Relaxed structures: amorphous Fe76Y10Co8B6

A learned potential made each cell by melting and quenching, and DFT then relaxed it at 0 K.

A cell of the glass, with its volume free (6 B, 8 Co, 76 Fe and 10 Y atoms), relaxed in r2SCAN:
100
Lattice="10.98 0 0 0 10.98 0 0 0 10.98" pbc="T T T"
Y 7.2 7.517 0.101
Fe 2.722 9.379 0.206
Fe 7.187 4.481 0.366
Fe 0.777 5.163 0.441
Fe 2.87 6.457 0.361
Fe 9.616 3.742 0.477
Fe 7.243 10.521 0.526
Co 5.025 5.4 0.571
Fe 4.791 0.04 0.74
Fe 6.378 1.899 0.879
Fe 2.546 1.269 0.997
Fe 3.049 3.98 1.234
Fe 4.614 8.241 1.256
Fe 9.003 1.213 1.421
Fe 0.594 2.702 1.554
B 7.923 3.003 1.616
Y 0.397 10.528 1.735
Y 10.249 7.188 2.084
Fe 2.111 7.944 2.147
B 10.627 4.414 2.193
Fe 8.528 4.935 2.286
Co 8.516 9.81 2.313
Fe 3.364 10.174 2.375
Fe 4.359 1.597 2.559
Fe 3.783 6.057 2.647
B 2.336 2.649 2.667
Fe 5.998 9.946 2.769
Fe 7.144 1.222 3.03
Y 5.803 3.963 3.03
Fe 1.592 4.818 2.956
Y 6.935 7.068 3.201
Fe 9.235 2.872 3.278
Fe 4.135 8.161 3.647
Co 9.462 0.546 3.808
Fe 2.506 0.997 3.947
Fe 0.589 2.684 4.041
Co 10.137 5.074 3.992
Fe 10.644 9.282 4.155
Fe 1.997 9.525 4.181
Fe 1.33 7.227 4.368
Fe 3.126 3.388 4.484
Fe 8.26 9.11 4.506
Fe 4.331 10.491 4.601
Fe 5.284 1.693 4.825
Fe 7.952 4.776 5.009
Fe 3.128 5.777 5.049
Fe 5.26 6.31 5.091
Fe 6.966 10.887 5.104
Fe 0.658 0.422 5.284
B 10.099 1.784 5.441
Fe 0.985 4.857 5.361
Fe 5.861 8.649 5.375
Fe 8.011 2.046 5.467
Y 9.814 7.115 5.863
Fe 3.363 8.362 5.871
B 2.597 10.577 5.891
Fe 9.461 10.638 5.979
Fe 9.781 3.727 6.095
Fe 3.118 1.704 6.231
Fe 0.852 9.232 6.425
Fe 7.062 6.642 6.531
Fe 0.898 2.673 6.554
Y 5.6 3.912 6.637
Fe 1.692 6.767 6.791
Co 7.672 9.172 6.847
Fe 2.74 4.344 7.14
Y 5.068 10.765 7.274
Fe 4.195 6.413 7.413
Fe 7.834 0.607 7.636
Fe 1.722 0.435 7.728
Fe 0.278 5.01 7.698
Fe 8.712 5.265 7.738
Fe 10.209 1.248 7.843
Fe 7.994 3.015 7.806
Fe 9.847 9.622 8.074
Fe 5.886 8.032 8.161
Fe 4.137 2.255 8.434
Fe 0 7.442 8.535
Fe 8.458 7.548 8.501
Y 2.699 8.682 8.573
Fe 10.021 3.423 8.946
Fe 6.601 5.695 8.951
Fe 1.958 5.924 9.129
Fe 7.405 9.702 9.129
Fe 4.12 4.687 9.355
Fe 6.173 3.329 9.514
Fe 6.041 0.891 9.643
Y 1.714 2.96 9.574
B 8.208 4.289 9.606
Fe 3.282 0.365 9.734
Fe 0.71 10.355 9.706
Co 4.55 7.064 9.838
Fe 9.77 5.879 9.999
Fe 5.143 9.457 10.04
Co 9.129 10.959 10.043
Fe 8.231 2.171 10.224
Fe 9.77 8.733 10.386
Fe 10.718 1.505 10.62
Co 0.898 7.727 10.811
Fe 4.347 2.52 10.858

A cell of the glass, with its volume free (6 B, 8 Co, 76 Fe and 10 Y atoms), relaxed in r2SCAN:
100
Lattice="11.0003 0 0 0 11.0003 0 0 0 11.0003" pbc="T T T"
Fe 6.885 5.193 0.106
Y 0.641 10.381 0.085
Fe 5.067 0.591 0.225
Fe 5.902 2.853 0.336
B 1.567 3.922 0.374
Fe 2.625 1.961 0.534
Co 3.753 4.121 0.573
Y 4.682 6.796 0.697
Fe 6.778 9.656 0.721
Co 8.964 8.825 1.06
Fe 9.009 6.253 1.215
Fe 1.962 5.884 1.378
Fe 10.872 4.673 1.469
Fe 0.425 2.16 1.596
Fe 0.177 7.634 1.586
Fe 3.174 10.877 1.693
Fe 2.697 8.397 1.807
Y 8.348 3.302 1.933
Fe 7.029 7.427 2.008
Fe 6.512 0.765 2.134
Fe 2.079 3.599 2.394
Fe 4.884 9.512 2.369
Y 9.411 0.202 2.502
Fe 6.089 5.211 2.502
Fe 1.066 9.774 2.848
Y 4.724 2.733 2.909
Fe 2.029 1.228 3.1
Co 3.54 5.504 3.139
Fe 7.139 9.634 3.115
Fe 9.218 8.111 3.216
Fe 10.597 6.089 3.485
Fe 10.832 3.235 3.613
Fe 8.18 5.722 3.64
Fe 1.769 7.289 3.704
Fe 4.719 7.481 3.665
Fe 1.564 4.856 4.334
Fe 2.953 9.516 4.282
Fe 4.268 0.488 4.532
Fe 7.047 7.612 4.545
Fe 6.947 0.876 4.642
Co 0.059 8.698 4.706
Fe 5.357 5.165 4.821
Fe 7.249 3.673 4.872
Fe 5.613 9.515 4.936
Fe 8.576 9.9 4.928
Fe 2.667 2.62 5.039
Fe 9.066 2.175 5.121
Y 0.501 0.554 5.171
Fe 9.612 4.855 5.401
Fe 9.311 7.318 5.504
Fe 3.153 7.433 5.646
Fe 5.172 2.513 5.71
Fe 0.323 3.444 5.904
Fe 0.629 6.417 5.957
Co 5.42 6.992 6.181
Fe 7.513 5.862 6.254
B 8.3 0.415 6.361
Fe 1.618 9.117 6.597
Fe 3.02 0.549 6.657
Fe 4.134 9.474 6.736
Fe 5.876 0.265 6.848
B 10.767 8.102 6.838
Y 3.128 4.891 6.887
Fe 9.92 10.031 6.859
Fe 7.338 2.189 6.99
Fe 6.009 4.221 7.237
Fe 9.939 1.754 7.331
Fe 1.559 2.413 7.448
Y 7.55 8.663 7.371
Fe 8.806 4.068 7.537
Fe 4.137 2.439 7.863
Fe 9.625 6.503 7.919
Fe 0.849 0.176 7.972
Fe 0.317 4.639 7.996
Fe 1.307 7.055 8.209
Fe 8.153 0.522 8.472
Y 4.555 7.502 8.65
Fe 7.099 5.789 8.711
Fe 10.987 8.97 8.708
B 10.065 10.921 8.776
Fe 2.465 9.637 8.894
Fe 4.377 10.995 8.851
Fe 6.02 1.676 9.114
Co 2.423 1.213 9.212
Fe 7.622 3.321 9.541
Fe 2.395 3.522 9.485
Fe 5.004 4.325 9.468
Fe 6.406 10.059 9.474
Co 2.734 5.696 9.839
Fe 8.854 9.714 9.938
B 4.162 2.36 10.047
Y 10.535 2.509 9.964
Co 9.117 5.188 10.012
Fe 0.48 5.477 10.277
Fe 10.178 7.518 10.317
Fe 7.554 7.574 10.375
Fe 1.866 7.758 10.526
B 3.117 0.087 10.608
Fe 7.679 0.92 10.902
Fe 4.007 9.357 10.908

A cell of the glass, with its volume free (6 B, 8 Co, 76 Fe and 10 Y atoms), relaxed in r2SCAN:
100
Lattice="10.9975 0 0 0 10.9975 0 0 0 10.9975" pbc="T T T"
B 9.379 5.537 0.322
Fe 5.527 10.37 0.268
Y 2.551 10.705 0.305
Fe 4.53 5.701 0.364
Co 2.108 4.713 0.474
Fe 9.131 10.234 0.583
Fe 10.715 3.9 0.724
Fe 8.723 1.647 0.935
Co 0.148 6.41 0.936
Fe 4.258 8.361 1.003
Fe 0.483 8.735 1.009
Fe 7.536 6.362 1.123
Fe 8.217 4.006 1.192
Fe 1.697 2.414 1.492
B 6.16 4.838 1.504
Fe 6.281 2.751 1.632
Fe 2.625 6.626 1.738
Fe 7.034 8.909 1.79
Co 0.042 10.974 1.852
Fe 6.755 0.456 2.016
Fe 4.462 1.237 2.251
Fe 9.473 8.324 2.263
Fe 5.435 6.753 2.38
Fe 10.513 2.393 2.556
Fe 2.276 9.025 2.632
Y 3.866 4.138 2.719
Fe 0.962 4.748 2.659
Fe 9.549 5.619 2.674
Fe 4.654 9.884 2.779
Fe 8.918 10.877 3.048
Fe 0.669 7.168 3.093
Co 8.226 2.226 3.308
Co 7.095 4.576 3.321
Fe 7.565 7.054 3.467
Y 2.172 0.698 3.763
Fe 3.572 7.508 3.831
Fe 0.092 9.589 3.846
B 8.071 8.972 3.873
Fe 6.05 2.295 4.055
Fe 1.116 3.257 4.438
Fe 5.789 8.535 4.367
Fe 9.702 7.623 4.568
Fe 6.96 10.604 4.643
Co 4.807 0.353 4.655
Fe 10.52 1.081 4.675
Fe 9.662 3.533 4.739
Fe 2.337 5.598 4.872
Fe 10.946 5.64 4.934
Fe 8.411 5.538 5.11
Fe 1.559 8.062 5.127
Y 5.479 5.86 5.349
Fe 3.53 9.526 5.288
Fe 9.211 10.005 5.361
Fe 8.314 1.357 5.499
Y 3.769 2.989 5.785
Fe 7.191 3.517 5.925
Fe 7.719 8.029 5.947
Fe 0.972 10.398 6.056
Fe 1.056 1.8 6.431
Fe 6.089 1.261 6.507
B 9.985 2.398 6.491
Fe 10.601 8.558 6.637
Fe 0.762 4.216 6.686
Fe 3.829 7.572 6.715
Fe 5.553 9.782 6.68
Fe 9.702 6.44 6.962
Fe 1.242 6.768 7.028
Fe 10.027 0.403 7.152
Fe 9.183 4.15 7.331
Fe 3.037 5.289 7.324
Co 7.844 10.298 7.313
Fe 7.391 5.792 7.36
Fe 2.194 8.961 7.485
Y 3.341 0.461 7.782
Fe 8.06 2.048 7.85
Fe 6.228 7.864 7.941
Co 2.326 3.035 8.058
Fe 5.561 3.172 8.115
Fe 8.585 8.045 8.354
Fe 10.718 2.307 8.498
B 7.453 4.001 8.607
Fe 5.24 5.692 8.58
Fe 6.275 0.318 8.846
Fe 4.762 9.332 9.205
Y 10.892 9.571 9.234
Y 0.19 5.41 9.284
Fe 8.892 0.618 9.488
Fe 3.377 4.528 9.496
Fe 8.207 5.866 9.537
Y 2.79 7.347 9.795
Fe 9.09 3.47 9.934
Fe 7.467 9.433 9.924
Fe 7.047 2.296 10.147
Fe 1.468 2.821 10.142
Fe 6.385 4.564 10.394
Fe 6.069 7.517 10.526
Y 4.302 2.34 10.679
B 7.363 0.334 10.909
Fe 10.818 1.321 10.917
Fe 9.161 7.723 10.943
